Relaxed structures: P61 In2Se3(10-10) on R-3m RbDyS2(0001)

1 cell of In2Se3(10-10) on 10 of RbDyS2(0001), with [1-210] along [1-100]; the film is strained by +4.6% and −2.8% in the plane and +0.1% along its normal. The learned potential PET-MAD placed the film on the substrate, for up to three pairs of terminations. DFT then relaxed up to 6 Å on each side of the interface, with the rest of the substrate held and the rest of the film rigid, and the same atoms of each slab alone.

The interface (30 Dy, 48 In, 30 Rb, 60 S and 72 Se atoms), relaxed in r2SCAN+rVV10:
240
Lattice="-6.0619 -3.4999 0 10.1032 -17.4993 0 0 0 64" pbc="T T F"
Rb 6.036 -17.514 7.506
Rb 4.016 -14.014 7.506
Rb 1.995 -10.515 7.506
Rb -0.026 -7.015 7.506
Rb -2.046 -3.515 7.506
S 4.044 -18.662 9.58
S 2.023 -15.162 9.58
S 6.051 -15.17 9.556
S 0.002 -11.662 9.58
S 4.03 -11.67 9.556
S -2.018 -8.162 9.58
S 2.01 -8.171 9.556
S -4.039 -4.662 9.58
S -0.011 -4.671 9.556
S -2.032 -1.171 9.556
Dy 8.094 -16.327 11.017
Dy 6.073 -12.827 11.017
Dy 4.052 -9.327 11.017
Dy 2.032 -5.827 11.017
Dy 0.011 -2.328 11.017
Dy 4.018 -16.344 11.059
Dy 1.998 -12.844 11.059
Dy -0.023 -9.344 11.059
Dy -2.044 -5.844 11.059
Dy -4.064 -2.344 11.059
S 6.073 -17.49 12.525
S 10.086 -17.506 12.524
S 4.053 -13.99 12.525
S 8.066 -14.006 12.524
S 2.032 -10.49 12.525
S 6.045 -10.506 12.524
S 0.011 -6.99 12.525
S 4.024 -7.006 12.524
S -2.01 -3.49 12.525
S 2.004 -3.507 12.524
Rb 4.041 -18.666 14.835
Rb 2.021 -15.166 14.835
Rb 6.062 -15.166 14.835
Rb 0 -11.666 14.835
Rb 4.041 -11.666 14.835
Rb -2.021 -8.166 14.835
Rb 2.021 -8.166 14.835
Rb -4.041 -4.667 14.835
Rb 0 -4.667 14.835
Rb -2.021 -1.167 14.835
S 4.041 -16.333 17.168
S 8.083 -16.333 17.168
S 2.021 -12.833 17.168
S 6.062 -12.833 17.168
S 0 -9.333 17.168
S 4.041 -9.333 17.168
S -2.021 -5.833 17.168
S 2.021 -5.833 17.168
S -4.041 -2.333 17.168
S 0 -2.333 17.168
Dy 6.062 -17.499 18.639
Dy 4.041 -13.999 18.639
Dy 8.083 -13.999 18.639
Dy 2.021 -10.5 18.639
Dy 6.062 -10.5 18.639
Dy 0 -7 18.639
Dy 4.041 -7 18.639
Dy -2.021 -3.5 18.639
Dy 2.021 -3.5 18.639
Dy 0 0 18.639
S 4.041 -18.666 20.111
S 2.021 -15.166 20.111
S 6.062 -15.166 20.111
S 0 -11.666 20.111
S 4.041 -11.666 20.111
S -2.021 -8.166 20.111
S 2.021 -8.166 20.111
S -4.041 -4.667 20.111
S 0 -4.667 20.111
S -2.021 -1.167 20.111
Rb 4.041 -16.333 22.444
Rb 8.083 -16.333 22.444
Rb 2.021 -12.833 22.444
Rb 6.062 -12.833 22.444
Rb 0 -9.333 22.444
Rb 4.041 -9.333 22.444
Rb -2.021 -5.833 22.444
Rb 2.021 -5.833 22.444
Rb -4.041 -2.333 22.444
Rb 0 -2.333 22.444
S 4.052 -14.042 24.723
S -2.022 -10.474 24.75
S 1.991 -10.481 24.694
S 6.04 -10.51 24.691
S 6.057 -17.503 24.848
S 8.093 -14.042 24.778
S -4.035 -6.964 24.823
S 0 -6.97 24.778
S -2.036 -3.505 24.823
S 10.08 -17.498 24.861
Dy 6.061 -15.136 26.129
Dy 3.94 -11.593 26.131
Dy 1.971 -15.069 26.154
Dy -0.027 -11.652 26.24
Dy 2.033 -8.143 26.248
Dy 4.099 -18.726 26.282
Dy -2.006 -8.153 26.289
Dy 0.046 -4.683 26.331
Dy -1.984 -1.3 26.3
Dy -4.026 -4.715 26.409
S 2.019 -12.838 27.556
S 6.046 -12.837 27.592
S 4.045 -9.393 27.637
S 0.035 -9.339 27.671
S 6.081 -19.797 27.79
S 2.072 -5.869 27.755
S -1.966 -5.837 27.798
S -0.02 -2.334 27.763
S 3.843 -16.372 27.856
S 8.01 -16.146 27.864
In 7.874 -13.89 28.993
Rb 6.02 -17.441 30.036
Rb 3.826 -12.014 30.01
Rb -1.662 -10.701 29.971
Rb 0.124 -7.133 30.015
Rb -1.773 -3.533 30.22
Se 6.738 -13.287 31.18
Se 0.655 -13.108 31.29
Se 2.93 -9.254 32.1
Se 3.896 -16.502 32.608
Se -3.908 -3.199 32.928
In 5.847 -14.879 32.993
In 1.531 -11.42 33.044
Se 0.699 -5.387 33.03
Se 7.727 -16.914 33.147
In 5.174 -10.412 33.168
Se -0.467 -9.506 33.197
In 5.462 -18.301 33.562
In 1.466 -7.741 33.647
Se 3.878 -12.526 33.691
Se -0.144 -2.242 35.134
Se 0.106 -12.472 35.197
Se 6.713 -13.744 35.288
Se -2.333 -7.307 35.345
In -4.542 -3.753 35.358
In 8.124 -15.93 35.507
In 1.238 -4.683 35.483
In -1.344 -9.946 35.633
Se 4.525 -18.872 35.943
Se 2.385 -7.48 36.015
Se 2.971 -15.078 37.003
Se 3.846 -11.336 37.222
Se 7.198 -17.534 37.264
In 5.097 -13.682 37.39
In 1.531 -12.577 37.411
In -1.966 -6.091 37.539
In -1.122 -2.448 37.515
Se 0.331 -9.828 37.666
Se -3.357 -3.83 37.715
Se 0.305 -4.944 37.92
Se 4.108 -18.283 39.164
In 8.239 -16.486 39.398
In 2.33 -15.986 39.35
Se 2.921 -7.985 39.376
In 4.361 -10.219 39.526
Se 6.376 -14.098 39.566
In -1.34 -9.619 39.598
Se -2.813 -7.411 39.618
Se -0.139 -1.296 39.616
Se 0.826 -13.416 39.765
Se -3.065 -4.013 41.412
In 4.812 -17.722 41.583
Se 3.633 -15.339 41.557
Se 3.074 -11.128 41.56
Se 0.796 -5.664 41.609
In -1.559 -1.963 41.659
Se 7.33 -17.097 41.806
In 1.935 -8.465 41.782
In -1.601 -6.611 41.825
Se -0.5 -9.3 42.019
Se 6.002 -13.328 43.248
Se 4.167 -19.284 43.509
Se 0.815 -13.086 43.467
In 2.066 -15.432 43.635
In 4.562 -10.827 43.656
In 1.064 -4.341 43.784
In -4.153 -4.198 43.76
Se 3.362 -8.078 43.911
Se -0.326 -2.08 43.96
Se -2.725 -6.693 44.165
Se 7.139 -16.534 45.409
In 5.208 -18.236 45.643
In 5.361 -14.236 45.595
Se -0.11 -9.735 45.62
Se 3.345 -15.848 45.811
In 1.33 -11.969 45.77
In 1.69 -7.869 45.843
Se 0.218 -5.661 45.863
Se -3.17 -3.046 45.861
Se 3.857 -11.666 46.01
Se -0.034 -2.263 47.656
In 7.843 -15.972 47.827
Se 6.664 -13.589 47.802
Se 0.043 -12.878 47.805
Se -2.235 -7.414 47.854
In -4.59 -3.713 47.904
In -1.096 -10.215 48.026
Se 4.299 -18.847 48.051
In 1.429 -4.861 48.07
Se 2.531 -7.55 48.264
Se 2.971 -15.078 49.492
Se 3.846 -11.336 49.712
Se 7.198 -17.534 49.754
In 5.097 -13.682 49.88
In 1.531 -12.577 49.901
In -1.966 -6.091 50.029
In -1.122 -2.448 50.005
Se 0.331 -9.828 50.156
Se -3.357 -3.83 50.205
Se 0.305 -4.944 50.409
Se 4.13 -18.41 51.684
Se 2.864 -8.076 51.705
In 7.923 -16.12 51.798
In 2.575 -16.002 51.907
In 4.454 -10.28 52.032
In -1.436 -9.707 52.031
Se 0.086 -1.408 52.007
Se 6.371 -13.915 52.077
Se -2.789 -7.425 52.123
Se 0.873 -13.277 52.278
Se -2.819 -4.067 53.511
In -1.635 -1.805 53.799
In 1.887 -9.15 53.884
Se 7.266 -17.065 54.143
In 4.665 -17.762 54.181
In -1.432 -6.488 54.195
Se 3.346 -15.579 54.292
Se 3.469 -11.024 54.304
Se 1.115 -6.041 54.411
Se -0.599 -9.285 54.474
In -4.318 -3.95 55.604
In 1.234 -3.883 55.592
Se -0.397 -2.031 56.15
Se 4.807 -19.257 56.313
Se -2.731 -6.242 56.505

The strained slab of P61 In2Se3(10-10) alone (48 In and 72 Se atoms), relaxed in r2SCAN+rVV10:
120
Lattice="-6.0619 -3.4999 0 10.1032 -17.4993 0 0 0 40.32" pbc="T T F"
Se 6.153 -13.682 7.272
Se 0.701 -13.269 7.909
In 1.743 -15.59 8.247
Se 2.992 -9.217 8.473
Se 7.419 -16.677 9.572
Se 3.673 -16.401 9.639
In 5.545 -14.589 9.608
In 1.579 -11.332 9.556
Se -3.608 -3.35 9.573
Se -0.399 -9.561 9.702
Se 0.521 -5.397 9.661
In 4.944 -10.26 9.816
In 5.669 -18.52 10.028
In 1.491 -7.686 10.032
Se 3.798 -12.449 10.457
Se 0.107 -12.472 11.735
Se -0.183 -2.236 11.691
Se 6.707 -13.704 11.858
Se -2.362 -7.34 11.9
In -4.55 -3.816 11.914
In 8.046 -15.979 11.989
In 1.236 -4.8 12.036
In -1.327 -9.928 12.137
Se 4.459 -18.87 12.334
Se 2.444 -7.556 12.445
Se 2.95 -15.087 13.546
Se 7.177 -17.543 13.808
Se 3.825 -11.345 13.765
In 5.076 -13.691 13.934
In 1.511 -12.586 13.954
In -1.987 -6.1 14.082
In -1.143 -2.457 14.058
Se 0.311 -9.836 14.209
Se -3.378 -3.839 14.258
Se 0.285 -4.952 14.463
Se 4.088 -18.292 15.707
In 8.219 -16.495 15.941
In 2.309 -15.995 15.893
Se 2.9 -7.994 15.919
Se 6.355 -14.107 16.109
In 4.34 -10.228 16.069
In -1.361 -9.628 16.142
Se -2.833 -7.42 16.162
Se -0.159 -1.305 16.159
Se 0.806 -13.425 16.308
Se -3.086 -4.022 17.955
In 4.792 -17.73 18.126
Se 3.612 -15.348 18.1
Se 3.053 -11.137 18.103
Se 0.776 -5.673 18.153
In -1.579 -1.972 18.203
Se 7.309 -17.106 18.35
In 1.915 -8.474 18.325
In -1.622 -6.619 18.368
Se -0.521 -9.309 18.562
Se 5.981 -13.337 19.791
Se 0.795 -13.095 20.01
Se 4.146 -19.293 20.052
In 2.045 -15.441 20.178
In 4.542 -10.836 20.199
In 1.044 -4.35 20.327
In -4.174 -4.207 20.303
Se 3.342 -8.086 20.454
Se -0.347 -2.089 20.503
Se -2.746 -6.702 20.708
Se 7.119 -16.542 21.952
In 5.34 -14.245 22.138
In 5.188 -18.245 22.186
Se -0.131 -9.744 22.164
In 1.309 -11.978 22.314
Se 3.324 -15.856 22.354
In 1.67 -7.878 22.386
Se 0.198 -5.67 22.406
Se -3.19 -3.055 22.404
Se 3.837 -11.675 22.553
Se -0.055 -2.272 24.2
Se 6.643 -13.598 24.345
Se 0.022 -12.887 24.348
In 7.823 -15.981 24.371
Se -2.255 -7.423 24.398
In -4.61 -3.722 24.447
Se 4.278 -18.855 24.594
In -1.116 -10.224 24.57
In 1.409 -4.87 24.613
Se 2.51 -7.559 24.807
Se 2.95 -15.087 26.036
Se 7.177 -17.543 26.297
Se 3.825 -11.345 26.255
In 5.076 -13.691 26.423
In 1.511 -12.586 26.444
In -1.143 -2.457 26.548
In -1.987 -6.1 26.572
Se 0.311 -9.836 26.699
Se -3.378 -3.839 26.748
Se 0.285 -4.952 26.953
Se 4.109 -18.418 28.227
Se 2.844 -8.085 28.248
In 7.902 -16.129 28.342
In 2.555 -16.01 28.451
Se 0.065 -1.417 28.55
Se 6.35 -13.924 28.621
In 4.433 -10.289 28.575
In -1.456 -9.716 28.574
Se -2.81 -7.434 28.666
Se 0.853 -13.286 28.821
Se -2.84 -4.076 30.054
In -1.655 -1.814 30.342
In 1.866 -9.159 30.427
In 4.644 -17.771 30.724
Se 7.245 -17.074 30.686
In -1.453 -6.497 30.738
Se 3.326 -15.588 30.835
Se 3.448 -11.033 30.847
Se -0.62 -9.294 31.017
Se 1.094 -6.05 30.954
In -4.338 -3.959 32.148
In 1.213 -3.892 32.136
Se -0.418 -2.04 32.693
Se 4.786 -19.266 32.856
Se -2.752 -6.25 33.048

The interface (30 Dy, 48 In, 30 Rb, 60 S and 72 Se atoms), relaxed in r2SCAN+rVV10:
240
Lattice="-6.0619 -3.4999 0 10.1032 -17.4993 0 0 0 61.44" pbc="T T F"
Rb 6.036 -17.514 6.878
Rb 4.016 -14.014 6.878
Rb 1.995 -10.515 6.878
Rb -0.026 -7.015 6.878
Rb -2.046 -3.515 6.878
S 6.051 -15.17 8.928
S 4.03 -11.67 8.928
S 2.01 -8.171 8.928
S -0.011 -4.671 8.928
S -2.032 -1.171 8.928
S 4.044 -18.662 8.953
S 2.023 -15.162 8.953
S 0.002 -11.662 8.953
S -2.018 -8.162 8.953
S -4.039 -4.662 8.953
Dy 4.018 -16.344 10.431
Dy 8.094 -16.327 10.389
Dy 1.998 -12.844 10.431
Dy 6.073 -12.827 10.389
Dy -0.023 -9.344 10.431
Dy 4.052 -9.327 10.389
Dy -2.044 -5.844 10.431
Dy 2.032 -5.827 10.389
Dy -4.064 -2.344 10.431
Dy 0.011 -2.328 10.389
S 6.073 -17.49 11.898
S 10.086 -17.506 11.897
S 4.053 -13.99 11.898
S 8.066 -14.006 11.897
S 2.032 -10.49 11.898
S 6.045 -10.506 11.897
S 0.011 -6.99 11.898
S 4.024 -7.006 11.897
S -2.01 -3.49 11.898
S 2.004 -3.507 11.897
Rb 4.041 -18.666 14.207
Rb 2.021 -15.166 14.207
Rb 6.062 -15.166 14.207
Rb 0 -11.666 14.207
Rb 4.041 -11.666 14.207
Rb -2.021 -8.166 14.207
Rb 2.021 -8.166 14.207
Rb -4.041 -4.667 14.207
Rb 0 -4.667 14.207
Rb -2.021 -1.167 14.207
S 4.041 -16.333 16.541
S 8.083 -16.333 16.541
S 2.021 -12.833 16.541
S 6.062 -12.833 16.541
S 0 -9.333 16.541
S 4.041 -9.333 16.541
S -2.021 -5.833 16.541
S 2.021 -5.833 16.541
S -4.041 -2.333 16.541
S 0 -2.333 16.541
Dy 6.062 -17.499 18.012
Dy 4.041 -13.999 18.012
Dy 8.083 -13.999 18.012
Dy 2.021 -10.5 18.012
Dy 6.062 -10.5 18.012
Dy 0 -7 18.012
Dy 4.041 -7 18.012
Dy -2.021 -3.5 18.012
Dy 2.021 -3.5 18.012
Dy 0 0 18.012
S 4.041 -18.666 19.483
S 2.021 -15.166 19.483
S 6.062 -15.166 19.483
S 0 -11.666 19.483
S 4.041 -11.666 19.483
S -2.021 -8.166 19.483
S 2.021 -8.166 19.483
S -4.041 -4.667 19.483
S 0 -4.667 19.483
S -2.021 -1.167 19.483
Rb 4.041 -16.333 21.816
Rb 8.083 -16.333 21.816
Rb 2.021 -12.833 21.816
Rb 6.062 -12.833 21.816
Rb 0 -9.333 21.816
Rb 4.041 -9.333 21.816
Rb -2.021 -5.833 21.816
Rb 2.021 -5.833 21.816
Rb -4.041 -2.333 21.816
Rb 0 -2.333 21.816
S 10.055 -17.519 24.146
S 2.006 -10.543 24.149
S 0.01 -7.019 24.091
S 4.048 -7.049 24.103
S -2.067 -3.528 24.123
S 1.994 -3.496 24.096
S 6.046 -17.503 24.163
S 4.047 -14.021 24.19
S 8.076 -14.024 24.164
S 6.02 -10.56 24.169
Dy 6.067 -15.173 25.499
Dy -2.027 -8.206 25.546
Dy 4.114 -18.777 25.558
Dy 1.96 -15.077 25.573
Dy 0.031 -4.733 25.633
Dy -2 -1.342 25.607
Dy -0.067 -11.637 25.7
Dy 3.917 -11.577 25.659
Dy 1.998 -8.14 25.666
Dy -4.058 -4.764 25.668
S -2.029 -5.908 27.008
S 2.039 -5.829 27.022
S -0.034 -2.369 27.041
S 6.037 -19.812 27.093
S 8.043 -16.341 27.122
S 2.005 -12.857 27.078
S 4.023 -9.351 27.064
S -0.025 -9.325 27.07
S 3.906 -16.394 27.169
S 6.187 -12.986 27.204
In 8.075 -14.167 28.259
Rb -1.98 -3.712 29.177
Rb 2.127 -10.305 29.446
Rb -2.131 -8.236 29.435
Rb 5.889 -17.277 29.488
Rb 2.599 -14.494 29.754
Se 4.908 -12.389 30.527
Se 2.485 -18.188 30.778
Se -1.068 -11.514 30.878
Se 0.795 -5.549 30.909
Se -4.613 -4.75 31.019
In 9.723 -17.003 31.613
Se -2.22 -1.318 31.598
In 5.504 -10.373 31.671
In 0.203 -3.243 31.945
Se 5.19 -15.657 32.799
Se 1.709 -9.153 32.818
Se 1.658 -14.077 33.067
In -0.593 -10.39 33.127
Se -1.973 -8.096 33.059
In 0.322 -6.716 33.171
In 2.933 -16.775 33.275
In 6.256 -17.914 33.407
Se -1.425 -4.337 33.61
Se 4.135 -19.333 33.876
Se 3.854 -11.771 34.951
In 6.347 -11.082 35.205
In 2.829 -9.083 35.182
Se -4.482 -5.614 35.161
Se -0.817 -11.673 35.33
In -3.267 -7.995 35.334
Se 7.919 -17.812 35.44
Se 7.433 -13.648 35.364
In -0.972 -2.656 35.448
Se 1.334 -6.571 35.568
Se 5.173 -15.943 37.21
Se 4.672 -20.112 37.408
In 3.003 -12.12 37.381
Se 1.529 -9.907 37.356
Se -1.838 -7.317 37.359
In 2.644 -16.222 37.458
In 6.69 -18.509 37.623
Se 1.203 -13.987 37.605
In -3.575 -5 37.58
Se -1.634 -3.308 37.818
Se -1.397 -10.953 39.046
Se 4.678 -12.342 39.308
Se 0.987 -6.34 39.266
In 2.393 -8.597 39.434
In -2.843 -8.456 39.454
In 3.392 -19.683 39.583
In 5.877 -15.093 39.559
Se 1.438 -2.542 39.71
Se 2.13 -17.348 39.758
Se 7.324 -17.577 39.963
Se 0.811 -13.541 41.207
In 3.25 -12.72 41.441
In -0.29 -10.852 41.394
Se -1.452 -3.863 41.419
Se 2.114 -9.912 41.609
In -0.238 -6.228 41.569
In -3.969 -4.49 41.642
Se 4.958 -19.61 41.662
Se 4.388 -15.369 41.66
Se -1.764 -8.265 41.809
Se 2.142 -17.692 43.455
In -0.028 -13.87 43.626
Se 4.56 -8.157 43.601
Se 1.193 -5.567 43.604
Se 7.703 -18.362 43.653
In 5.675 -14.472 43.703
Se 4.234 -12.237 43.85
In -0.544 -3.25 43.825
In 3.66 -20.259 43.868
Se -4.665 -5.058 44.062
Se 1.634 -9.203 45.291
Se -2.044 -8.09 45.51
Se 1.648 -14.092 45.553
In -0.637 -10.346 45.679
In 0.188 -6.706 45.699
In 6.423 -17.933 45.827
In 2.846 -16.843 45.803
Se 5.161 -15.598 46.003
Se -1.593 -4.292 45.954
Se 4.293 -19.327 46.208
Se 3.841 -11.791 47.452
In 2.741 -9.102 47.638
In 6.281 -10.97 47.686
Se -4.483 -5.613 47.664
In -3.268 -7.978 47.814
Se 7.989 -17.86 47.907
Se 7.419 -13.619 47.905
Se -0.917 -11.662 47.854
In -0.938 -2.74 47.887
Se 1.267 -6.515 48.054
Se 5.162 -15.973 49.748
Se -1.816 -7.209 49.796
In 3 -12.114 49.852
Se 1.57 -9.862 49.852
Se 4.672 -20.186 49.957
In 2.63 -16.287 49.99
In 6.621 -18.46 50.108
Se 1.213 -14.012 50.1
In -3.611 -4.938 50.052
Se -1.643 -3.263 50.324
Se -1.327 -10.751 51.278
Se 1.012 -6.261 51.613
Se 4.566 -12.284 51.824
In 2.557 -8.482 51.829
In -2.792 -8.412 51.876
In 3.437 -19.773 52.206
In 5.856 -15.25 52.18
Se 2.105 -17.45 52.257
Se -4.434 -6.022 52.29
Se 7.298 -17.651 52.487
In 2.948 -13.339 53.534
In 0.066 -10.7 53.498
In -0.491 -6.237 53.69
In -3.611 -4.064 53.731
Se 2.278 -9.53 54.083
Se 0.518 -13.138 54.209
Se 4.419 -15.262 54.297
Se -1.655 -8.452 54.262
Se 4.839 -19.82 54.368
Se -1.25 -4.061 54.682

The strained slab of P61 In2Se3(10-10) alone (48 In and 72 Se atoms), relaxed in r2SCAN+rVV10:
120
Lattice="-6.0619 -3.4999 0 10.1032 -17.4993 0 0 0 38.4" pbc="T T F"
Se 4.356 -12.637 7.125
Se -1.266 -11.786 7.485
Se 2.292 -17.908 7.572
Se 1.05 -5.562 7.564
Se -4.95 -4.654 7.594
Se 7.218 -18.272 7.714
In 5.847 -14.385 8.145
In 5.492 -10.593 8.101
In 9.368 -17.023 8.341
In 0.096 -3.343 8.337
Se 1.708 -9.332 9.343
Se 1.528 -14.318 9.564
In -0.607 -10.527 9.631
Se -1.941 -8.2 9.581
In 0.375 -6.898 9.625
In 6.242 -18.135 10.014
In 2.797 -16.922 9.972
Se -1.694 -4.162 9.984
Se 5.097 -15.658 10.234
Se 4.073 -19.376 10.575
Se 3.797 -11.871 11.514
In 2.725 -9.116 11.733
Se -4.491 -5.712 11.739
In 6.231 -11.003 11.795
Se -0.874 -11.778 11.888
In -3.22 -8.075 11.851
Se 7.917 -17.917 12
Se 7.317 -13.691 12.041
In -0.973 -2.802 11.983
Se 1.28 -6.605 12.068
Se 5.156 -16.021 13.784
Se 1.512 -9.986 13.93
Se -1.854 -7.396 13.933
Se 4.656 -20.191 13.982
In 2.628 -16.301 14.032
In 2.987 -12.198 13.955
In 6.674 -18.588 14.198
Se 1.187 -14.066 14.179
In -3.591 -5.078 14.155
Se -1.65 -3.387 14.392
Se -1.413 -11.031 15.621
Se 0.97 -6.419 15.84
Se 4.662 -12.42 15.882
In 2.377 -8.675 16.008
In -2.859 -8.535 16.029
In 5.861 -15.171 16.133
In 3.376 -19.762 16.157
Se 2.114 -17.427 16.332
Se 1.422 -2.621 16.284
Se 7.308 -17.656 16.538
Se 0.794 -13.619 17.782
In 3.234 -12.799 18.016
In -0.306 -10.931 17.968
Se -1.469 -3.942 17.993
In -0.254 -6.306 18.143
Se 4.942 -19.689 18.236
Se 4.372 -15.447 18.234
Se 2.097 -9.991 18.184
In -3.985 -4.569 18.216
Se -1.78 -8.343 18.383
Se 8.187 -14.271 20.029
Se 7.687 -18.441 20.227
In 6.018 -10.448 20.2
Se 4.543 -8.236 20.175
Se 1.177 -5.646 20.178
In 5.659 -14.551 20.277
In 9.705 -16.838 20.442
Se 4.218 -12.316 20.424
In -0.56 -3.328 20.399
Se -4.681 -5.137 20.637
Se 1.618 -9.281 21.865
Se 1.631 -14.17 22.127
Se -2.061 -8.169 22.084
In -0.654 -10.425 22.253
In 0.172 -6.785 22.273
In 6.407 -18.012 22.401
In 2.83 -16.922 22.378
Se -1.609 -4.371 22.529
Se 5.144 -15.677 22.577
Se 4.277 -19.405 22.782
Se 3.825 -11.87 24.026
In 2.725 -9.181 24.213
Se -4.5 -5.692 24.238
In 6.265 -11.049 24.26
Se -0.934 -11.741 24.428
In -3.285 -8.056 24.388
Se 7.973 -17.939 24.481
Se 7.403 -13.697 24.479
In -0.954 -2.819 24.461
Se 1.25 -6.593 24.628
Se 5.146 -16.052 26.322
In 2.984 -12.193 26.426
Se 1.554 -9.941 26.426
Se -1.832 -7.288 26.37
Se 4.656 -20.264 26.531
In 2.614 -16.366 26.564
In -3.627 -5.016 26.626
In 6.605 -18.539 26.682
Se 1.197 -14.09 26.674
Se -1.659 -3.342 26.898
Se -1.343 -10.83 27.852
Se 0.995 -6.34 28.187
Se 4.55 -12.363 28.398
In 2.541 -8.56 28.403
In -2.809 -8.491 28.45
In 3.42 -19.851 28.78
Se 2.088 -17.529 28.831
In 5.84 -15.329 28.754
Se -4.45 -6.101 28.864
Se 7.282 -17.73 29.061
In 2.932 -13.418 30.108
In 0.05 -10.779 30.072
In -0.507 -6.316 30.264
In -3.627 -4.143 30.305
Se 2.262 -9.609 30.657
Se 0.501 -13.217 30.783
Se -1.671 -8.531 30.836
Se 4.823 -19.899 30.942
Se 4.403 -15.341 30.871
Se -1.266 -4.14 31.257
